Relaxed structures: amorphous SiO2/HfO2 with an oxide layer of 50% Ag and 50% Ta

Each slab has the added oxide between SiO2 below and HfO2 above. Learned potentials melted, quenched and relaxed it. DFT then relaxed only its middle, for up to 12 steps.

A slab (Ag4Hf24O108Si24Ta4), relaxed in r2SCAN:
164
Lattice="10.5 0 0 0 10.5 0 0 0 29" pbc="T T F"
O 8.543 4.627 5.231
O 1.223 1.496 5.262
O 0.797 4.043 5.255
O 10.306 6.548 5.253
O 3.434 2.932 5.546
O 5.775 4.204 5.492
O 0.224 9.252 5.591
Si 10.056 5 5.735
Si 1.808 2.898 5.871
Si 1.114 0.074 6.043
Si 7.151 4.893 6.055
O 6.842 6.506 6.087
O 2.092 7.518 6.083
Si 0.482 7.724 6.135
O 2.669 10.062 6.096
Si 4.738 3.371 6.449
O 4.549 8.046 6.393
Si 3.081 8.616 6.731
Si 5.918 7.465 7.024
O 5.706 2.26 7.219
O 0.391 0.531 7.411
O 10.038 4.964 7.366
O 1.788 3.089 7.508
O 7.397 4.171 7.502
O 6.677 8.809 7.506
O 8.363 1.619 7.596
O 4.088 4.281 7.645
O 0.072 7.45 7.71
Si 7.131 2.637 7.986
Si 9.507 0.617 8.219
O 5.611 6.534 8.316
O 2.691 8.867 8.296
O 8.942 9.605 8.323
Si 2.647 4.184 8.381
O 1.87 5.605 8.37
Si 0.286 5.98 8.391
O 4.326 0.556 8.786
Si 7.537 9.067 8.851
Si 3.053 10.145 9.296
O 6.702 2.695 9.545
O 7.653 7.667 9.627
O 1.825 0.586 9.748
O 9.78 0.981 9.771
O 2.901 3.461 9.773
Si 6.399 6.601 9.81
O 6.68 10.1 9.787
O 10.41 5.686 9.924
Si 5.211 0.16 10.143
O 7.262 5.314 10.388
Si 0.631 1.401 10.535
O 0.473 3.027 10.504
O 3.96 9.633 10.606
O 5.302 7.069 10.843
Si 5.984 2.84 11.01
Si 0.317 4.556 11.05
Ag 3.073 7.317 11.059
O 5.387 1.339 11.237
Si 3.082 3.723 11.351
O 4.73 3.885 11.374
O 1.863 4.861 11.618
Si 7.859 4.773 11.815
O 7.188 3.293 11.992
O 9.485 4.639 11.966
O 0.756 0.898 12.079
O 2.739 2.516 12.33
Ag 4.947 6.335 12.83
O 1.879 7.514 12.945
Ag 0.38 9.119 12.933
O 7.308 5.76 12.975
Si 1.826 1.498 13.233
O 2.831 0.358 13.78
O 0.989 2.205 14.388
O 3.726 5.61 14.458
Ag 8.276 8.947 14.47
Si 7.366 5.842 14.628
Ta 2.54 7.103 14.597
O 10.049 10.081 14.775
O 8.953 5.61 14.883
O 4.227 8.222 14.943
O 6.902 7.362 15.058
O 6.321 4.846 15.305
O 1.206 6.112 15.474
Hf 3.607 10.101 15.474
O 5.631 0.032 15.625
O 1.931 8.743 15.637
O 7.941 1.528 15.894
O 2.708 3.662 16.048
Hf 4.447 4.594 16.117
Hf 1.266 2.486 16.372
O 5.215 2.659 16.445
Ta 9.969 6.113 16.437
O 9.945 7.974 16.384
Ta 0.403 9.747 16.376
O 2.051 0.548 16.467
Si 6.909 0.478 16.523
Hf 5.674 7.99 16.638
O 10.205 3.881 17.022
O 7.383 9.475 17.091
O 10.171 0.968 17.217
O 4.438 6.415 17.159
O 8.358 5.91 17.402
O 4.239 9.235 17.377
Hf 8.527 2.609 17.568
O 6.872 1.189 18.062
Ta 5.324 2.617 18.248
O 0.517 6.127 18.217
O 4.205 4.165 18.255
O 0.512 9.287 18.335
O 7.067 3.736 18.392
O 1.479 2.503 18.526
O 6.458 7.563 18.495
O 4.223 1.191 18.648
Hf 0.447 4.153 19.125
Hf 0.373 0.845 19.245
Hf 7.562 5.904 19.228
Hf 3.863 6.016 19.247
Hf 7.596 9.242 19.192
Hf 3.855 9.773 19.246
O 9.573 2.51 19.264
O 2.731 7.791 19.348
Hf 0.545 7.638 19.505
O 8.936 7.707 19.5
O 9.141 10.373 19.837
O 2.185 5.047 19.86
O 9.27 5.032 19.904
O 5.675 5.437 19.901
O 5.759 9.789 19.879
O 2.107 10.466 19.912
O 0.448 1.216 21.485
O 3.954 1.212 21.48
O 7.459 1.212 21.48
O 0.458 6.468 21.494
O 3.964 6.467 21.485
O 7.458 6.465 21.489
O 0.455 3.942 21.683
O 3.958 3.939 21.67
O 7.457 3.937 21.679
O 0.453 9.187 21.686
O 3.954 9.187 21.679
O 7.458 9.184 21.681
Hf 2.208 5.057 21.969
Hf 5.708 5.056 21.967
Hf 9.205 5.057 21.975
Hf 2.204 10.304 21.968
Hf 5.706 10.301 21.962
Hf 9.204 10.304 21.969
Hf 0.454 2.469 23.069
Hf 3.956 2.469 23.061
Hf 7.455 2.465 23.066
Hf 0.455 7.72 23.079
Hf 3.957 7.718 23.072
Hf 7.456 7.717 23.075
O 2.204 1.177 23.436
O 5.707 1.173 23.431
O 9.202 1.174 23.442
O 2.214 6.426 23.444
O 5.707 6.423 23.445
O 2.209 3.617 23.491
O 5.703 3.615 23.492
O 9.203 3.616 23.499
O 9.205 6.425 23.451
O 2.205 8.869 23.499
O 5.705 8.867 23.495
O 9.203 8.868 23.503

A slab (Ag4Hf24O108Si24Ta4), relaxed in r2SCAN:
164
Lattice="10.5 0 0 0 10.5 0 0 0 29" pbc="T T F"
O 5.078 5.465 5.204
O 4.267 8.167 5.15
O 4.216 2.88 5.279
O 3.462 0.288 5.393
O 9.48 2.924 5.59
O 6.843 3.628 5.643
O 1.594 2.156 5.673
Si 5.203 6.975 5.829
O 1.657 8.867 5.789
Si 3.172 1.799 5.949
Si 5.261 3.991 5.904
O 6.788 7.422 5.932
Si 3.259 9.254 5.901
O 10.28 0.239 6.026
O 8.656 5.58 6.113
Si 0.085 1.847 6.222
Si 8.335 3.964 6.217
O 9.494 8.159 6.162
Si 0.212 9.227 6.513
Si 8.275 7.118 6.593
O 4.516 6.729 7.269
O 4.916 3.97 7.516
O 3.715 9.208 7.471
O 3.427 1.845 7.561
O 0.013 2.103 7.823
O 8.313 3.641 7.798
O 0.502 9.185 8.131
O 8.092 7.309 8.214
Si 3.869 7.798 8.269
Si 4.4 2.756 8.489
Si 9.313 2.744 8.691
O 2.362 7.375 8.697
O 5.733 1.923 8.884
Si 0.97 8.053 9.185
O 10.364 6.894 9.329
O 8.35 1.723 9.54
O 10.171 3.815 9.585
Si 8.803 7.309 9.658
O 4.739 7.947 9.671
O 3.481 3.138 9.77
Si 6.856 2.154 10.055
O 8.754 8.753 10.246
O 2.068 0.837 10.342
O 7.063 3.705 10.523
O 8.128 6.131 10.594
O 1.203 8.807 10.601
Si 2.64 2.261 10.861
Si 0.268 4.17 11.04
Si 4.334 8.123 11.244
O 6.273 1.333 11.344
O 1.061 5.565 11.315
Si 2.028 10.001 11.269
O 1.366 3.053 11.439
Si 7.968 4.76 11.385
O 3.568 9.527 11.407
O 3.373 6.858 11.601
O 9.403 4.188 11.918
Ag 8.31 9.544 11.998
O 3.689 1.939 12.05
Si 2.128 6.162 12.368
O 5.466 8.159 12.449
Si 5.173 1.532 12.537
O 1.44 10.311 12.749
O 7.138 4.914 12.792
O 2.776 4.976 13.261
O 5.58 2.859 13.399
O 1.454 7.243 13.373
O 5.069 0.239 13.494
Ag 5.035 6.057 13.589
O 7.559 10.255 13.758
Si 6.913 3.696 13.853
O 8.117 2.691 14.091
Ta 5.982 9.147 14.127
O 1.72 2.188 14.233
Ta 1.346 0.393 14.549
O 7.264 7.662 14.536
Hf 2.796 3.722 14.804
O 9.809 6.819 14.809
O 9.971 0.501 14.902
Si 0.836 7.386 14.863
Hf 8.086 1.018 15.188
O 6.406 4.462 15.195
O 0.759 8.931 15.338
O 4.7 8.553 15.396
O 2.919 10.371 15.435
Si 8.47 7.312 15.556
O 4.095 5.045 15.847
O 4.049 2.46 15.897
O 1.715 6.574 15.943
O 6.746 10.058 16.085
Ag 5.67 6.651 16.368
O 6.768 2.26 16.46
O 1.783 3.876 16.498
O 8.811 8.632 16.479
Ta 5.377 3.59 16.586
O 7.97 6.195 16.62
O 1.049 0.992 16.806
Hf 3.519 9.341 17.028
O 8.806 0.836 17.191
Hf 10.453 9.815 17.172
Hf 2.531 5.638 17.479
Hf 2.288 2.222 17.667
O 3.846 7.269 17.856
O 1.671 9.036 17.866
Ta 7.42 9.554 17.851
O 3.623 0.689 18.081
O 3.908 3.977 18.082
O 9.11 4.055 18.078
O 5.354 9.335 18.216
Hf 8.028 2.318 18.309
O 6.468 3.843 18.371
Hf 7.807 5.714 18.576
O 7.069 7.757 18.577
O 1.101 5.482 18.8
O 9.148 9.478 18.785
O 6.793 0.709 18.922
O 1.231 2.69 19.178
Hf 5.02 7.556 19.495
Hf 4.882 0.453 19.626
Ag 0.939 7.738 19.648
Hf 10.396 4.075 19.69
Hf 4.933 4.256 19.823
O 6.182 5.857 19.784
O 4.322 2.324 20.127
O 8.933 2.479 20.064
O 9.081 5.761 20.059
O 3.727 5.853 20.057
O 3.974 9.234 20.173
O 2.016 0.583 21.709
O 7.266 0.579 21.709
O 2.016 4.08 21.711
O 7.264 4.082 21.711
O 2.016 7.582 21.708
O 7.266 7.577 21.708
O 4.544 0.582 21.91
O 9.796 0.578 21.909
O 4.544 4.084 21.909
O 9.794 4.076 21.91
O 4.545 7.582 21.907
O 9.795 7.579 21.907
Hf 3.434 2.333 22.194
Hf 8.683 2.327 22.195
Hf 3.433 5.833 22.194
Hf 8.684 5.828 22.194
Hf 3.433 9.331 22.194
Hf 8.684 9.33 22.194
Hf 0.772 0.577 23.297
Hf 6.019 0.58 23.296
Hf 0.77 4.076 23.296
Hf 6.019 4.081 23.297
Hf 0.769 7.577 23.295
Hf 6.021 7.58 23.295
O 2.067 2.329 23.667
O 4.873 2.334 23.722
O 7.314 2.329 23.666
O 10.126 2.327 23.721
O 2.068 5.831 23.668
O 4.876 5.834 23.721
O 7.318 5.833 23.668
O 10.127 5.828 23.719
O 2.067 9.329 23.667
O 4.875 9.33 23.721
O 7.316 9.332 23.665
O 10.126 9.328 23.721

A slab (Ag4Hf24O108Si24Ta4), relaxed in r2SCAN:
164
Lattice="10.5 0 0 0 10.5 0 0 0 29" pbc="T T F"
O 6.141 0.869 5.195
O 4.824 8.987 5.315
O 6.362 3.542 5.421
O 5.346 5.989 5.373
O 8.602 1.873 5.481
O 3.577 0.885 5.815
Si 7.016 2.098 5.821
Si 4.957 0.007 5.923
O 10.083 3.88 5.944
O 0.947 1.643 5.955
O 1.465 5.712 6.049
O 9.335 6.486 6.005
Si 5.143 7.518 5.983
Si 9.977 2.309 6.29
Si 5.979 4.816 6.351
Si 10.425 5.354 6.501
O 6.708 7.78 6.463
Si 2.174 0.802 6.635
O 1.809 9.721 6.607
O 3.753 7.246 6.846
Si 7.979 6.825 6.881
O 7.331 5.355 7.07
Si 2.366 6.455 7.2
O 6.782 2.084 7.434
O 5.356 10.391 7.52
O 5.014 4.557 7.631
O 1.222 7.476 7.745
O 9.706 1.882 7.837
Si 1.21 9.049 7.955
O 10.347 5.186 8.116
O 2.41 1.189 8.232
O 8.545 7.534 8.201
O 10.334 9.829 8.23
Si 6.513 0.741 8.291
O 2.702 5.34 8.327
O 7.905 10.429 8.31
Si 9.359 0.531 8.671
Si 4.13 4.897 8.948
O 2.144 9.274 9.243
Si 2.443 0.313 9.624
Si 10.44 5.398 9.728
O 6.191 1.171 9.799
Si 8.624 7.538 9.803
O 3.961 3.576 9.882
O 4.735 6.069 9.913
O 8.956 5.972 10.15
O 9.38 0.972 10.219
O 3.87 0.234 10.284
O 1.011 6.51 10.295
O 9.867 8.439 10.394
O 7.303 8.17 10.465
O 0.35 4.11 10.625
O 1.39 0.792 10.733
Si 5.208 0.707 10.984
Si 0.443 7.638 11.322
Si 10.437 0.918 11.445
Si 4.058 3.356 11.504
Si 4.68 6.102 11.545
O 5.821 9.956 11.783
O 4.845 1.997 11.885
Si 6.603 8.543 11.878
O 2.529 3.361 12.058
Si 0.92 3.606 12.069
O 4.978 4.583 12.075
O 3.219 6.379 12.143
O 5.635 7.252 12.143
O 0.059 2.268 12.334
O 1.535 8.353 12.271
O 10.014 6.904 12.439
O 9.918 10.318 12.48
O 7.553 8.642 13.167
O 0.604 4.543 13.397
O 7.972 5.204 13.446
Ta 2.45 7.276 13.638
Ag 7.466 3.106 13.937
Ta 9.479 6.013 14.002
Hf 9.036 9.733 14.112
O 3.555 8.434 14.359
Ag 6.599 6.906 14.524
O 8.013 0.961 14.732
O 5.316 2.845 14.682
O 3.16 5.518 14.736
O 1.029 6.652 14.839
O 9.075 7.564 15.051
O 0.216 9.655 15.182
O 2.539 3.233 15.416
Ta 1.378 4.667 15.377
Ta 4.417 4.095 15.535
O 9.78 4.794 15.555
O 5.817 5.391 15.834
Ag 4.883 8.339 16.095
Si 7.426 0.461 16.164
O 5.884 10.436 16.225
O 8.307 9.606 16.31
Hf 10.042 8.655 16.704
O 0.956 4.451 17.243
O 4.529 3.949 17.47
O 7.431 1.293 17.591
O 7.717 3.997 17.569
Hf 9.419 5.162 17.585
O 0.121 6.878 17.579
O 0.884 1.701 17.684
O 4.56 6.756 17.731
Ag 2.609 5.682 17.813
O 7.827 6.588 17.764
O 4.035 1.5 17.881
Hf 6.132 5.309 17.934
O 1.22 9.19 17.945
Hf 2.277 0.415 18.048
Hf 5.564 0.203 18.211
O 3.858 9.521 18.428
O 9.36 8.939 18.771
Hf 7.836 2.647 19.218
O 9.598 3.956 19.184
O 6.239 9.056 19.164
Hf 0.728 2.759 19.34
Hf 4.257 2.936 19.336
Hf 0.604 7.802 19.347
Hf 4.415 7.846 19.354
Hf 7.84 7.823 19.373
O 2.495 3.79 19.515
O 6.043 3.928 19.494
O 5.985 1.407 19.793
O 6.05 6.571 19.807
O 2.493 7.059 19.772
O 2.295 1.147 19.856
O 9.448 1.537 19.855
O 9.51 6.606 19.894
O 0.737 2.569 21.481
O 4.231 2.571 21.479
O 7.739 2.568 21.478
O 0.736 7.818 21.476
O 4.231 7.821 21.476
O 7.739 7.819 21.473
O 0.74 0.042 21.671
O 4.239 0.046 21.67
O 7.74 0.044 21.672
O 0.741 5.291 21.672
O 4.238 5.295 21.671
O 7.741 5.293 21.666
Hf 2.488 1.163 21.963
Hf 5.99 1.161 21.962
Hf 9.491 1.16 21.963
Hf 2.489 6.412 21.962
Hf 5.991 6.41 21.957
Hf 9.491 6.41 21.959
Hf 0.74 3.825 23.065
Hf 4.239 3.828 23.062
Hf 7.741 3.827 23.058
Hf 0.739 9.074 23.061
Hf 4.238 9.077 23.06
Hf 7.74 9.073 23.059
O 2.488 2.535 23.435
O 5.988 2.536 23.43
O 9.49 2.533 23.434
O 2.487 7.785 23.431
O 5.989 7.784 23.425
O 9.489 7.782 23.428
O 2.492 4.978 23.492
O 5.992 4.976 23.486
O 9.488 4.976 23.488
O 2.49 10.227 23.49
O 5.989 10.225 23.489
O 9.49 10.223 23.49

A slab (Ag4Hf24O108Si24Ta4), relaxed in r2SCAN:
164
Lattice="10.5 0 0 0 10.5 0 0 0 29" pbc="T T F"
O 1.266 4.502 5.136
O 0.423 7.21 5.245
O 9.204 5.132 5.313
O 2.024 1.841 5.462
O 6.231 4.824 5.501
O 1.295 9.807 5.53
O 7.524 7.031 5.57
Si 0.225 5.643 5.701
O 9.134 9.117 5.685
O 6.347 9.361 5.651
O 3.734 3.728 5.845
Si 7.704 5.474 5.908
Si 2.143 3.384 5.965
Si 0.193 8.676 5.97
Si 7.675 8.526 6.132
O 3.873 10.435 6.053
Si 2.305 0.413 6.195
Si 4.957 4.532 6.53
Si 5.14 9.681 6.727
O 4.251 5.845 7.168
O 0.579 5.734 7.295
O 1.551 3.405 7.507
O 7.866 5.01 7.456
O 4.654 8.32 7.466
O 0.396 8.59 7.561
O 5.615 3.677 7.747
O 2.048 0.667 7.779
O 7.579 8.41 7.757
O 5.914 10.472 7.928
O 7.849 2.363 8.196
Si 7.139 3.821 8.276
Si 4.088 7.032 8.256
Si 1.022 4.642 8.419
O 2.556 7.418 8.606
Si 7.001 9.549 8.751
O 10.327 1.407 8.941
Si 1.189 8.236 8.909
O 8.29 10.442 9.044
Si 1.255 0.677 9.168
Si 8.733 1.452 9.225
O 10.234 4.667 9.445
O 2.226 4.942 9.502
O 4.863 6.646 9.615
O 0.087 7.34 9.684
O 1.321 9.64 9.716
O 7.15 4.23 9.825
O 6.596 8.853 10.137
O 2.042 1.581 10.235
Si 10.127 6.004 10.433
O 8.439 1.871 10.737
O 8.638 6.072 11.028
Si 2.136 5.113 11.135
Si 7.494 4.93 11.222
Si 4.891 6.492 11.238
O 5.118 10.432 11.473
O 0.776 5.874 11.582
Si 2.317 2.15 11.693
O 6.103 5.545 11.725
O 3.472 5.825 11.684
Si 6.09 9.144 11.66
O 1.915 3.694 11.848
O 3.901 2.188 11.957
O 5.101 7.892 11.993
Si 7.941 2.203 12.229
O 8.108 3.855 12.293
Si 5.013 1.145 12.518
O 6.362 2.01 12.481
O 1.495 1.377 12.846
O 7.221 9.427 12.77
O 8.761 1.346 13.28
O 4.547 0.628 13.947
Ag 4.006 3.776 13.944
Ag 9.376 4.299 14.284
Hf 8.381 10.108 14.331
Ta 1.174 1.525 14.715
O 5.625 4.91 14.672
O 9.741 8.291 14.821
O 10.322 0.103 14.948
O 8.2 6.024 15.033
O 0.142 2.894 15.276
O 2.77 2.455 15.356
O 7.556 8.516 15.64
O 2.092 10.443 15.593
O 7.556 0.625 15.759
Hf 4.078 0.585 15.857
Si 8.741 7.325 15.866
Ta 6.652 5.188 16.087
Ta 0.59 9.081 16.107
O 5.093 9.428 16.119
O 5.196 2.242 16.181
O 7.611 3.598 16.278
O 2.154 7.989 16.297
O 5.234 6.694 16.648
Ag 0.503 4.588 16.767
O 9.995 7.258 16.964
Ta 6.234 8.326 17.122
Hf 7.167 1.867 17.174
Hf 3.813 3.256 17.261
O 7.638 6.737 17.302
O 2.771 5.037 17.383
Hf 3.368 7.105 17.515
O 2.912 1.39 17.647
O 10.48 9.861 17.61
O 5.55 4.381 17.715
O 5.7 1 18.247
O 9.321 4.569 18.297
O 8.89 1.614 18.363
O 7.298 9.242 18.405
O 4.778 8.472 18.544
Hf 9.167 6.507 18.968
O 2.149 6.946 18.962
O 3.525 3.267 19.301
Hf 9.194 10.177 19.413
Hf 2.272 1.6 19.496
O 0.952 3.217 19.473
Hf 9.287 3.164 19.617
Hf 2.159 4.993 19.616
O 9.652 8.295 19.553
Hf 5.658 10.13 19.605
O 7.277 3.253 19.748
Hf 5.917 4.667 19.705
Ag 1.489 8.746 19.928
O 7.391 6.012 20.005
O 0.429 0.665 20.1
O 4.08 5.653 20.132
O 0.277 5.771 20.144
O 3.874 0.53 20.19
O 7.458 0.377 20.252
O 2.192 4.529 21.777
O 5.695 4.521 21.78
O 9.192 4.524 21.777
O 2.187 9.775 21.776
O 5.693 9.772 21.782
O 9.183 9.775 21.78
O 2.192 1.799 21.978
O 5.692 1.796 21.985
O 9.19 1.8 21.981
O 5.689 7.045 21.97
O 9.187 7.049 21.967
O 2.19 7.052 21.962
Hf 0.439 0.685 22.266
Hf 3.94 0.685 22.272
Hf 7.441 0.682 22.273
Hf 0.438 5.934 22.255
Hf 3.938 5.932 22.26
Hf 7.439 5.93 22.26
Hf 2.192 3.271 23.363
Hf 5.694 3.267 23.367
Hf 9.194 3.27 23.365
Hf 2.188 8.515 23.356
Hf 5.69 8.513 23.36
Hf 9.188 8.514 23.359
O 0.441 4.56 23.728
O 3.939 4.559 23.732
O 7.444 4.558 23.735
O 0.435 9.804 23.731
O 3.935 9.803 23.735
O 7.437 9.802 23.74
O 0.443 2.119 23.794
O 3.941 2.119 23.799
O 7.443 2.117 23.801
O 0.44 7.364 23.782
O 3.936 7.363 23.786
O 7.439 7.361 23.787

A slab (Ag4Hf24O108Si24Ta4), relaxed in r2SCAN:
164
Lattice="10.5 0 0 0 10.5 0 0 0 29" pbc="T T F"
O 4.432 2.27 5.128
O 1.666 3.479 5.245
O 6.175 0.134 5.413
O 7.003 2.709 5.546
O 9.395 3.806 5.472
O 8.606 9.774 5.797
Si 5.783 1.675 5.855
Si 3.135 2.977 5.861
O 7.207 5.324 6.088
O 6.801 7.912 6.07
O 0.163 8.031 6.12
Si 0.353 3.848 6.196
Si 7.929 3.869 6.198
Si 7.053 9.508 6.239
O 0.58 0.2 6.353
O 3.737 4.37 6.426
Si 10.016 9.482 6.536
O 2.503 6.864 6.572
O 0.433 5.36 6.813
O 2.725 1.775 6.866
Si 6.63 6.561 6.975
Si 0.928 6.899 7.026
Si 3.577 5.791 7.172
O 0.365 2.667 7.343
O 5.041 6.431 7.263
Si 1.262 1.297 7.356
O 5.627 1.62 7.489
O 8.175 3.65 7.785
O 6.676 9.743 7.812
O 9.646 9.429 8.104
O 7.392 6.573 8.419
Si 6.426 0.661 8.547
O 2.892 5.455 8.603
O 0.65 7.372 8.581
O 1.536 0.612 8.785
O 7.923 1.244 8.81
Si 8.256 2.823 9.215
Si 10.206 8.484 9.287
O 5.075 4.98 9.808
Si 8.255 6.391 9.784
O 5.554 0.334 9.875
O 9.462 5.39 9.921
Si 3.507 5.193 10.043
O 7.055 3.4 10.132
O 8.879 7.924 10.082
Si 1.492 0.113 10.291
O 9.484 2.714 10.3
O 0.602 9.258 10.384
O 2.874 3.852 10.675
O 3.024 10.418 10.679
Si 6.285 4.636 10.803
O 7.15 6.006 10.953
O 3.211 6.424 11.028
Si 4.576 10.192 10.982
O 0.796 1.192 11.213
O 4.7 8.598 11.21
Si 10.325 2.383 11.64
Ag 10.093 5.957 11.964
Si 3.733 7.563 12.039
Si 2.425 3.506 12.18
O 0.797 3.626 12.175
O 5.711 4.149 12.219
Ag 8.365 8.475 12.261
O 4.935 0.413 12.405
O 2.862 1.998 12.533
O 2.349 8.192 12.627
O 9.587 1.911 13.01
O 4.678 6.962 13.198
O 3.279 4.399 13.256
Si 4.012 1.297 13.396
Si 4.87 4.085 13.587
O 0.635 10.252 13.615
O 8.554 10.115 13.753
O 10.313 7.035 13.922
Si 9.771 0.607 14.026
O 4.957 2.499 14.075
O 7.478 7.274 14.119
Ta 1.079 8.473 14.055
Ag 6.556 10.125 14.452
O 3.531 0.592 14.727
O 5.567 4.939 14.723
Ta 5.706 6.916 14.834
O 2.354 8.281 15.304
O 5.169 8.676 15.318
O 10.034 1.077 15.582
Hf 8.936 7.245 15.588
O 10.24 8.804 15.799
Ag 9.811 3.299 16.029
O 6.486 1.097 16.338
Hf 4.456 1.651 16.254
O 4.212 6.537 16.284
O 3.447 3.417 16.425
O 9.688 5.593 16.429
O 7.022 6.641 16.394
Hf 3.712 8.668 16.756
O 4.019 0.036 17.209
Hf 0.139 10.294 17.265
Hf 3.387 5.09 17.389
O 1.548 5.989 17.692
O 1.22 1.408 17.848
O 1.768 8.946 17.756
O 8.847 7.593 17.948
O 8.627 10.355 17.854
O 8.393 2.502 17.984
Ta 7.062 1.176 18.109
O 5.199 8.018 18.136
O 5.3 2.199 18.159
Ta 10.276 5.928 18.308
Hf 6.675 6.388 18.305
O 5.262 4.985 18.52
O 8.253 5.166 18.872
O 0.103 4.169 19.017
O 2.977 4.076 19.126
Hf 1.555 2.562 19.357
Hf 8.548 8.977 19.414
O 10.432 9.631 19.406
O 6.7 10.116 19.355
Hf 4.807 3.285 19.714
Hf 8.753 3.38 19.736
Hf 1.794 8.712 19.744
O 3.363 9.852 19.741
O 0.01 6.997 19.921
Hf 4.998 8.864 19.907
O 6.898 2.351 20.036
O 6.921 7.492 20.031
O 3.369 1.902 20.11
O 10.246 1.983 20.122
O 3.364 7.339 20.082
O 1.613 0.072 21.646
O 5.114 0.075 21.646
O 8.62 0.071 21.647
O 1.611 5.321 21.647
O 5.111 5.324 21.645
O 8.62 5.323 21.647
O 1.612 2.6 21.842
O 5.109 2.603 21.839
O 8.61 2.6 21.844
O 1.609 7.85 21.846
O 8.606 7.849 21.845
O 5.108 7.851 21.842
Hf 3.36 1.488 22.13
Hf 6.859 1.49 22.131
Hf 10.361 1.487 22.13
Hf 3.358 6.739 22.131
Hf 6.857 6.738 22.133
Hf 10.358 6.737 22.133
Hf 1.612 4.073 23.231
Hf 5.109 4.074 23.23
Hf 8.613 4.073 23.231
Hf 1.61 9.324 23.232
Hf 5.109 9.325 23.231
Hf 8.61 9.323 23.232
O 3.359 0.119 23.602
O 6.861 0.118 23.601
O 10.361 0.117 23.604
O 3.359 5.369 23.604
O 6.861 5.367 23.602
O 10.362 5.368 23.606
O 3.362 2.928 23.656
O 6.858 2.928 23.655
O 10.361 2.927 23.654
O 3.36 8.179 23.657
O 6.855 8.177 23.659
O 10.357 8.177 23.656

A slab (Ag4Hf24O108Si24Ta4), relaxed in r2SCAN:
164
Lattice="10.5 0 0 0 10.5 0 0 0 29" pbc="T T F"
O 7.487 4.775 5.128
O 4.785 4.361 5.237
O 6.222 2.207 5.4
O 2.153 3.563 5.597
O 9.976 4.324 5.561
O 9.567 6.902 5.593
Si 6.265 3.812 5.686
O 1.538 8.068 5.813
O 0.274 1.742 5.887
Si 8.825 5.439 5.891
O 9.984 9.557 5.982
O 6.051 10.086 5.96
O 8.296 1.01 6.054
Si 0.625 3.317 6.131
Si 3.409 4.463 6.12
O 2.889 5.972 6.142
O 4.306 8.141 6.217
Si 10.488 8.053 6.331
Si 6.728 1.001 6.384
Si 9.77 0.587 6.475
Si 2.859 7.511 6.582
Si 5.507 8.925 6.963
O 6.395 3.799 7.307
O 8.242 5.737 7.377
O 6.797 7.999 7.401
O 0.604 3.731 7.686
O 3.838 4.085 7.654
O 6.477 1.127 8.012
O 0.049 7.833 7.983
O 9.853 0.628 8.082
Si 7.15 6.618 8.194
O 2.609 7.785 8.165
Si 5.287 4.387 8.316
O 4.895 9.647 8.282
O 5.663 5.964 8.382
Si 1.28 8.154 9.036
Si 5.741 0.209 9.19
Si 0.876 3.379 9.191
O 1.417 1.837 9.296
Si 0.332 0.623 9.36
O 1.142 9.741 9.472
O 7.874 6.69 9.617
O 5.407 3.767 9.774
O 1.833 4.495 9.821
O 9.95 3.418 9.938
O 4.744 1.137 10.101
O 6.702 9.822 10.164
O 7.621 2.576 10.467
O 1.337 7.447 10.483
O 9.896 0.953 10.684
Si 9.162 2.41 10.915
Si 6.47 3.598 10.976
Si 7.938 6.301 11.176
O 3.258 3.145 11.392
Si 2.27 4.406 11.381
Si 4.322 1.935 11.452
O 6.862 5.078 11.488
O 9.32 5.607 11.644
Si 6.932 9.237 11.706
O 7.663 7.74 11.848
O 2.862 5.831 11.854
Si 1.955 7.21 12
O 5.652 2.71 12.081
O 0.984 4.097 12.286
Ag 1.196 10.109 12.327
O 9.209 3.019 12.43
O 5.543 9.045 12.45
O 7.937 10.32 12.357
O 3.704 0.896 12.497
O 2.898 8.375 12.563
Si 9.96 4.489 12.669
O 0.702 7.061 13.018
Ag 7.325 1.358 13.747
Ag 4.63 4.555 13.731
Ag 9.265 9.712 13.812
Hf 4.401 8.638 14.038
Si 3.512 1.033 14.128
O 9.861 5.035 14.155
O 2.076 0.282 14.357
O 3.541 2.53 14.613
O 4.707 6.804 14.672
Ta 10.212 6.899 14.74
O 4.653 0.095 14.792
O 6.63 4.695 15.051
O 0.17 8.884 15.072
O 8.45 7.075 15.219
O 2.911 4.984 15.338
O 6.266 8.706 15.28
O 2.789 8.534 15.598
O 6.929 1.669 15.79
Hf 6.487 6.547 15.789
Ta 1.47 10.021 16.117
O 0.749 6.518 16.185
Ta 6.569 10.313 16.293
Hf 2.94 3.303 16.418
O 1.664 1.568 16.52
Hf 3.122 6.639 16.454
Hf 6.645 3.529 16.713
O 4.785 3.367 17.062
O 4.941 6.773 17.255
O 8.028 9.817 17.273
O 10.459 10.394 17.331
O 6.918 5.457 17.468
O 2.266 4.914 17.687
O 5.377 10.313 17.654
O 2.407 9.999 17.775
O 9.613 4.803 17.886
Hf 0.491 6.241 18.25
O 2.215 7.399 18.259
O 7.686 2.912 18.387
Hf 1.133 1.228 18.507
O 2.683 2.465 18.739
O 9.928 7.696 18.874
Hf 9.232 9.492 19.014
Hf 5.989 6.361 19.111
O 7.141 7.989 19.088
O 10.343 2.493 19.257
Ta 8.948 3.859 19.317
Hf 2.647 4.218 19.537
Hf 2.806 8.912 19.512
Hf 5.918 9.565 19.49
O 4.567 7.954 19.558
O 0.845 5.187 19.934
O 4.291 5.228 19.879
O 0.664 10.243 19.859
O 7.691 10.493 19.938
O 7.674 5.242 19.96
O 4.082 10.431 19.977
O 5.934 3.95 21.58
O 2.432 3.953 21.582
O 9.429 3.952 21.579
O 2.436 9.203 21.586
O 5.93 9.201 21.58
O 9.431 9.201 21.583
O 2.432 1.23 21.778
O 5.93 1.229 21.779
O 9.431 1.228 21.776
O 2.433 6.481 21.776
O 5.932 6.478 21.774
O 9.432 6.48 21.777
Hf 0.681 0.117 22.067
Hf 4.181 0.116 22.068
Hf 7.679 0.116 22.064
Hf 0.681 5.368 22.064
Hf 4.182 5.366 22.063
Hf 7.681 5.366 22.063
Hf 2.431 2.704 23.167
Hf 5.931 2.704 23.167
Hf 9.43 2.704 23.164
Hf 2.433 7.952 23.169
Hf 5.932 7.953 23.165
Hf 9.432 7.953 23.168
O 0.678 4 23.538
O 4.183 3.998 23.538
O 7.681 4 23.541
O 0.681 9.249 23.542
O 4.185 9.248 23.544
O 7.679 9.249 23.539
O 0.681 1.558 23.591
O 4.179 1.557 23.593
O 7.682 1.558 23.589
O 0.683 6.807 23.591
O 4.183 6.805 23.589
O 7.682 6.807 23.589
